Relaxed surfaces of IrMo3Ta4 (Im-3m)

Miller indices refer to the conventional cell with roughly a = 6.4 Å. A slab's termination, or an adsorbate's site, needn't be the most stable one. Unless it was free, the lattice is the bulk crystal's, which may come from another functional.

A (110) slab (3 Ir, 9 Mo and 12 Ta atoms), relaxed in PBEsol with the first 8 atoms held:
24
Lattice="5.5163 0 0 -1.8388 5.2008 0 0 0 26.1601" pbc="T T F"
Ta 0.919 1.3 11.954
Mo 3.678 1.3 11.954
Mo 0 3.901 11.954
Ta 2.758 3.901 11.954
Ir 0 0 14.206
Ta 2.758 0 14.206
Ta -0.919 2.6 14.206
Mo 1.839 2.6 14.206
Ta 0.9 1.273 7.499
Mo 3.676 1.301 7.514
Mo 0.001 3.9 7.514
Ta 2.777 3.927 7.499
Mo 0 0 9.684
Ta 2.758 0 9.705
Ta -0.919 2.6 9.705
Ir 1.839 2.6 9.69
Ta 0.919 1.3 16.476
Mo 3.689 1.292 16.456
Mo -0.011 3.909 16.456
Ta 2.759 3.901 16.476
Ir 1.839 2.6 18.547
Ta 2.758 0 18.649
Ta -0.919 2.6 18.649
Mo 0 0 18.656

A (211) slab (4 Ir, 12 Mo and 16 Ta atoms), relaxed in PBEsol with the first 16 atoms held:
32
Lattice="5.5163 0 0 0 9.0081 0 0 0 24.0014" pbc="T T F"
Mo 1.839 2.252 10.05
Ta 4.597 2.252 10.05
Mo 1.839 6.756 10.05
Ta 4.597 6.756 10.05
Mo 0 0 11.351
Ta 2.758 0 11.351
Ir 0 4.504 11.351
Ta 2.758 4.504 11.351
Ta 0.919 2.252 12.651
Mo 3.678 2.252 12.651
Ta 0.919 6.756 12.651
Mo 3.678 6.756 12.651
Ir 1.839 0 13.951
Ta 4.597 0 13.951
Mo 1.839 4.504 13.951
Ta 4.597 4.504 13.951
Ta 2.641 2.229 7.631
Mo 5.451 2.24 7.597
Ta 2.641 6.779 7.631
Mo 5.451 6.768 7.597
Ta 0.834 0 8.743
Ta 0.932 4.504 8.703
Mo 3.646 4.504 8.735
Ir 3.581 0 8.788
Mo 0.051 2.234 15.273
Ta 2.78 2.276 15.286
Ta 2.78 6.732 15.286
Mo 0.051 6.774 15.273
Ir 3.729 4.504 16.304
Ta 1.04 0 16.391
Mo 3.674 0 16.393
Ta 0.964 4.504 16.426

A (321) slab (6 Ir, 18 Mo and 24 Ta atoms), relaxed in PBEsol with the first 16 atoms held:
48
Lattice="5.5163 0 0 -1.8388 13.76 0 0 0 24.263" pbc="T T F"
Ir 1.839 3.931 10.855
Ta 4.597 3.931 10.855
Ta 0.919 10.811 10.855
Mo 3.678 10.811 10.855
Mo 0 1.474 11.706
Ta 2.758 1.474 11.706
Ta -0.919 8.354 11.706
Mo 1.839 8.354 11.706
Mo 0 5.897 12.557
Ta 2.758 5.897 12.557
Ta -0.919 12.777 12.557
Ir 1.839 12.777 12.557
Ta 0.919 3.44 13.408
Mo 3.678 3.44 13.408
Mo 0 10.32 13.408
Ta 2.758 10.32 13.408
Mo 1.831 6.849 7.617
Ta 0.896 13.715 7.61
Ta 4.492 6.864 7.651
Ir -1.824 13.676 7.731
Ta 2.742 4.46 8.336
Mo -0.055 4.449 8.356
Ta -0.951 11.266 8.381
Mo 1.757 11.303 8.36
Ta 0.911 1.978 9.099
Mo 3.651 1.988 9.124
Ta 2.702 8.858 9.145
Ir -0.066 8.855 9.186
Ta 0.918 6.392 10.006
Mo 3.667 6.378 10.021
Mo 0.028 13.27 10.028
Ta 2.75 13.28 10.013
Mo 1.867 0.958 14.239
Ta 0.897 7.861 14.247
Ir 3.672 7.854 14.241
Ta 4.606 0.966 14.258
Mo 1.851 5.42 15.136
Mo 3.7 12.269 15.133
Ta 4.597 5.366 15.169
Ta 0.9 12.263 15.17
Ir 0.066 2.924 15.779
Ta 2.832 2.947 15.922
Mo 1.885 9.81 15.9
Ta -0.87 9.861 15.919
Ta 1.042 0.54 16.624
Mo 3.716 0.539 16.646
Mo -0.074 7.449 16.625
Ta 2.799 7.434 16.624

A (310) slab (6 Ir, 18 Mo and 24 Ta atoms), relaxed in PBEsol with the first 16 atoms held:
48
Lattice="6.3697 0 0 -3.1848 10.0713 0 0 0 25.9784" pbc="T T F"
Mo 0 2.014 11.479
Ir 3.185 2.014 11.479
Ta -1.592 7.05 11.479
Ta 1.592 7.05 11.479
Ta 1.592 0 12.486
Ta 4.777 0 12.486
Mo 0 5.036 12.486
Mo 3.185 5.036 12.486
Ta 1.592 3.021 13.493
Ta 4.777 3.021 13.493
Mo 0 8.057 13.493
Ir 3.185 8.057 13.493
Mo 0 1.007 14.5
Mo 3.185 1.007 14.5
Ta -1.592 6.043 14.5
Ta 1.592 6.043 14.5
Ta 1.624 4.937 7.605
Ta 4.745 4.937 7.605
Mo 0 10.05 7.634
Ir 3.185 10.01 7.717
Mo 0 3.108 8.425
Ta -1.567 8.128 8.446
Ta 1.567 8.128 8.446
Mo 3.185 3.091 8.459
Ta 1.599 1.034 9.445
Ta 4.771 1.034 9.445
Mo 3.185 6.05 9.421
Ir 0 6.083 9.447
Ta 1.588 4.043 10.494
Ta 4.782 4.043 10.494
Mo 3.185 9.048 10.469
Mo 0 9.07 10.487
Mo 3.185 4.029 15.524
Ir 0 4.051 15.497
Ta -1.593 9.078 15.498
Ta 1.593 9.078 15.498
Ta 1.605 2 16.529
Ta 4.765 2 16.529
Mo 3.185 7.035 16.536
Mo 0 7.02 16.575
Ta 1.631 4.975 17.55
Ta 4.738 4.975 17.55
Ir 0 9.999 17.471
Mo 3.185 10.027 17.541
Mo 0 3.127 18.304
Ta -1.621 8.139 18.34
Ta 1.621 8.139 18.34
Mo 3.185 2.885 18.37

A (431) slab (9 Ir, 27 Mo and 36 Ta atoms), relaxed in PBEsol with the first 32 atoms held:
72
Lattice="5.5163 0 0 1.8388 18.7518 0 0 0 25.5181" pbc="T T F"
Ta 0.919 2.885 10.573
Mo 3.678 2.885 10.573
Ir 1.839 12.261 10.573
Ta 4.597 12.261 10.573
Mo 1.839 0.361 11.198
Ta 4.597 0.361 11.198
Ta 2.758 9.736 11.198
Mo 5.516 9.736 11.198
Ta 0.919 7.212 11.822
Ir 3.678 7.212 11.822
Mo 1.839 16.588 11.822
Ta 4.597 16.588 11.822
Mo 1.839 4.688 12.447
Ta 4.597 4.688 12.447
Ta 2.758 14.064 12.447
Mo 5.516 14.064 12.447
Ta 2.758 2.164 13.071
Ir 5.516 2.164 13.071
Mo 3.678 11.54 13.071
Ta 6.436 11.54 13.071
Mo 1.839 9.015 13.696
Ta 4.597 9.015 13.696
Ta 2.758 18.391 13.696
Mo 5.516 18.391 13.696
Ta 2.758 6.491 14.321
Mo 5.516 6.491 14.321
Ir 3.678 15.867 14.321
Ta 6.436 15.867 14.321
Ta 0.919 3.967 14.945
Mo 3.678 3.967 14.945
Mo 1.839 13.343 14.945
Ta 4.597 13.343 14.945
Ta 0.814 6.042 7.638
Mo 3.66 6.05 7.605
Mo 1.843 15.431 7.607
Ta 4.505 15.455 7.651
Ta 4.513 3.596 8.131
Ta 2.772 13.005 8.12
Mo 5.5 12.988 8.149
Ir 1.786 3.594 8.259
Ta 2.741 1.065 8.743
Mo 5.481 1.099 8.748
Ta 6.387 10.449 8.743
Mo 3.633 10.497 8.747
Mo 1.82 7.966 9.291
Ta 4.616 7.97 9.25
Ta 2.703 17.332 9.302
Ir 5.448 17.326 9.36
Ta 2.759 5.429 9.953
Mo 5.503 5.426 9.97
Mo 3.673 14.776 9.961
Ta 6.443 14.791 9.954
Mo 1.806 1.439 15.544
Ir 5.509 10.804 15.542
Ta 4.601 1.432 15.554
Ta 2.73 10.804 15.56
Mo 3.68 8.295 16.228
Mo 1.858 17.629 16.222
Ta 0.91 8.229 16.266
Ta 4.598 17.64 16.258
Ir 1.861 5.745 16.667
Ta 4.604 5.761 16.787
Ta 2.764 15.108 16.781
Mo 5.548 15.107 16.775
Ta 2.773 3.273 17.356
Mo 5.567 3.25 17.371
Mo 3.681 12.617 17.365
Ta 6.464 12.653 17.396
Ir 3.661 0.821 17.795
Ta 0.932 0.787 17.912
Mo 1.755 10.209 17.9
Ta 4.632 10.186 17.884

A (431) slab (9 Ir, 27 Mo and 36 Ta atoms), relaxed in PBEsol with the first 28 atoms held:
72
Lattice="5.5163 0 0 1.8388 18.7518 0 0 0 26.1427" pbc="T T F"
Mo 1.839 0.361 11.198
Ta 4.597 0.361 11.198
Ta 2.758 9.736 11.198
Mo 5.516 9.736 11.198
Ta 0.919 7.212 11.822
Ir 3.678 7.212 11.822
Mo 1.839 16.588 11.822
Ta 4.597 16.588 11.822
Mo 1.839 4.688 12.447
Ta 4.597 4.688 12.447
Ta 2.758 14.064 12.447
Mo 5.516 14.064 12.447
Ta 2.758 2.164 13.071
Ir 5.516 2.164 13.071
Mo 3.678 11.54 13.071
Ta 6.436 11.54 13.071
Mo 1.839 9.015 13.696
Ta 4.597 9.015 13.696
Ta 2.758 18.391 13.696
Mo 5.516 18.391 13.696
Ta 2.758 6.491 14.321
Mo 5.516 6.491 14.321
Ir 3.678 15.867 14.321
Ta 6.436 15.867 14.321
Ta 0.919 3.967 14.945
Mo 3.678 3.967 14.945
Mo 1.839 13.343 14.945
Ta 4.597 13.343 14.945
Mo 1.832 15.425 7.612
Ta 4.494 15.436 7.65
Ta 2.763 12.99 8.128
Ta 4.577 3.54 8.229
Mo 5.498 12.958 8.15
Ir 1.858 3.501 8.346
Mo 5.439 1.076 8.75
Ta 6.403 10.444 8.745
Ta 2.728 1.04 8.775
Mo 3.675 10.477 8.763
Ta 2.707 17.32 9.306
Mo 1.802 7.98 9.369
Ta 4.59 7.987 9.359
Ir 5.45 17.305 9.352
Ta 2.76 5.431 9.887
Mo 5.499 5.441 9.92
Mo 3.668 14.764 9.96
Ta 6.437 14.785 9.954
Ta 0.914 2.895 10.584
Mo 3.707 2.883 10.594
Ir 1.829 12.249 10.574
Ta 4.593 12.251 10.589
Ir 5.514 10.806 15.543
Mo 1.834 1.453 15.559
Ta 4.6 1.457 15.571
Ta 2.731 10.811 15.56
Mo 3.679 8.292 16.223
Mo 1.854 17.657 16.176
Ta 4.598 17.656 16.19
Ta 0.911 8.221 16.266
Ir 1.864 5.726 16.66
Ta 4.601 5.747 16.786
Mo 5.532 15.128 16.847
Ta 2.732 15.122 16.888
Ta 2.761 3.249 17.391
Mo 5.532 3.243 17.381
Mo 3.72 12.603 17.383
Ta 6.48 12.657 17.409
Ir 3.718 0.732 17.879
Mo 1.762 10.192 17.885
Ta 4.636 10.172 17.88
Ta 0.983 0.74 17.999
Mo 3.694 17.03 18.534
Ta 6.541 17.031 18.508

A (211) slab (4 Ir, 12 Mo and 16 Ta atoms), relaxed in PBEsol:
32
Lattice="5.5163 0 0 0 9.0081 0 0 0 25.3016" pbc="T T F"
Mo 0.022 6.753 7.665
Ta 2.674 6.764 7.683
Ta 0.907 4.539 8.779
Mo 3.629 4.545 8.804
Ta 0.853 9.001 8.776
Ir 3.625 8.957 8.928
Ta 4.606 2.245 9.943
Mo 1.849 2.254 9.975
Mo 1.823 6.736 10.106
Ta 4.602 6.759 10.09
Mo 0.015 0.018 11.343
Ta 2.755 0.026 11.345
Ir 0.02 4.48 11.341
Ta 2.776 4.485 11.348
Ta 0.918 2.252 12.604
Mo 3.674 2.252 12.62
Ta 0.921 6.756 12.698
Mo 3.681 6.756 12.682
Mo 1.824 4.522 13.959
Ta 4.6 4.53 13.957
Ir 1.819 8.984 13.961
Ta 4.579 8.989 13.953
Mo 0.016 2.232 15.195
Ta 2.753 2.255 15.212
Mo 5.506 6.758 15.327
Ta 2.749 6.749 15.358
Ir 3.73 4.453 16.374
Ta 0.932 0.035 16.523
Mo 3.726 0.041 16.498
Ta 0.985 4.496 16.525
Mo 1.817 2.249 17.637
Ta 4.681 2.26 17.619

A (210) slab (8 Ir, 24 Mo and 32 Ta atoms), relaxed in PBEsol with the first 20 atoms held:
64
Lattice="6.3697 0 0 0 14.243 0 0 0 26.2944" pbc="T T F"
Ta 1.592 4.985 11.723
Ta 4.777 4.985 11.723
Ta 1.592 12.107 11.723
Ta 4.777 12.107 11.723
Ir 0 2.849 12.435
Mo 3.185 2.849 12.435
Mo 0 9.97 12.435
Mo 3.185 9.97 12.435
Ta 1.592 0.712 13.147
Ta 4.777 0.712 13.147
Ta 1.592 7.834 13.147
Ta 4.777 7.834 13.147
Mo 0 5.697 13.859
Mo 3.185 5.697 13.859
Mo 0 12.819 13.859
Ir 3.185 12.819 13.859
Ta 1.592 3.561 14.571
Ta 4.777 3.561 14.571
Ta 1.592 10.682 14.571
Ta 4.777 10.682 14.571
Ta 1.566 3.44 7.652
Ta 4.804 3.44 7.652
Mo 0 1.45 8.228
Ir 3.185 1.439 8.327
Mo 0 8.544 8.315
Mo 3.185 8.447 8.381
Ta 1.556 6.472 8.853
Ta 4.814 6.472 8.853
Ta 1.605 13.532 8.928
Ta 4.765 13.532 8.928
Mo 3.185 4.313 9.532
Mo 0 4.287 9.583
Mo 3.185 11.411 9.579
Ir 0 11.481 9.673
Ta 1.595 2.117 10.324
Ta 4.775 2.117 10.324
Ta 1.572 9.291 10.268
Ta 4.798 9.291 10.268
Mo 0 7.127 11.002
Ir 3.185 7.113 11.019
Mo 0 14.24 11.017
Mo 3.185 14.219 11.025
Mo 0 1.436 15.295
Mo 3.185 1.418 15.27
Ir 0 8.562 15.285
Mo 3.185 8.556 15.287
Ta 1.593 6.414 15.955
Ta 4.776 6.414 15.955
Ta 1.593 13.491 16.024
Ta 4.776 13.491 16.024
Ir 3.185 4.229 16.722
Mo 0 4.27 16.743
Mo 0 11.328 16.712
Mo 3.185 11.347 16.709
Ta 1.622 2.058 17.423
Ta 4.748 2.058 17.423
Ta 1.623 9.245 17.373
Ta 4.747 9.245 17.373
Ir 0 0.102 17.892
Mo 3.185 0.053 17.967
Mo 0 7.09 18.071
Mo 3.185 7.075 18.074
Ta 1.562 5.138 18.673
Ta 4.808 5.138 18.673
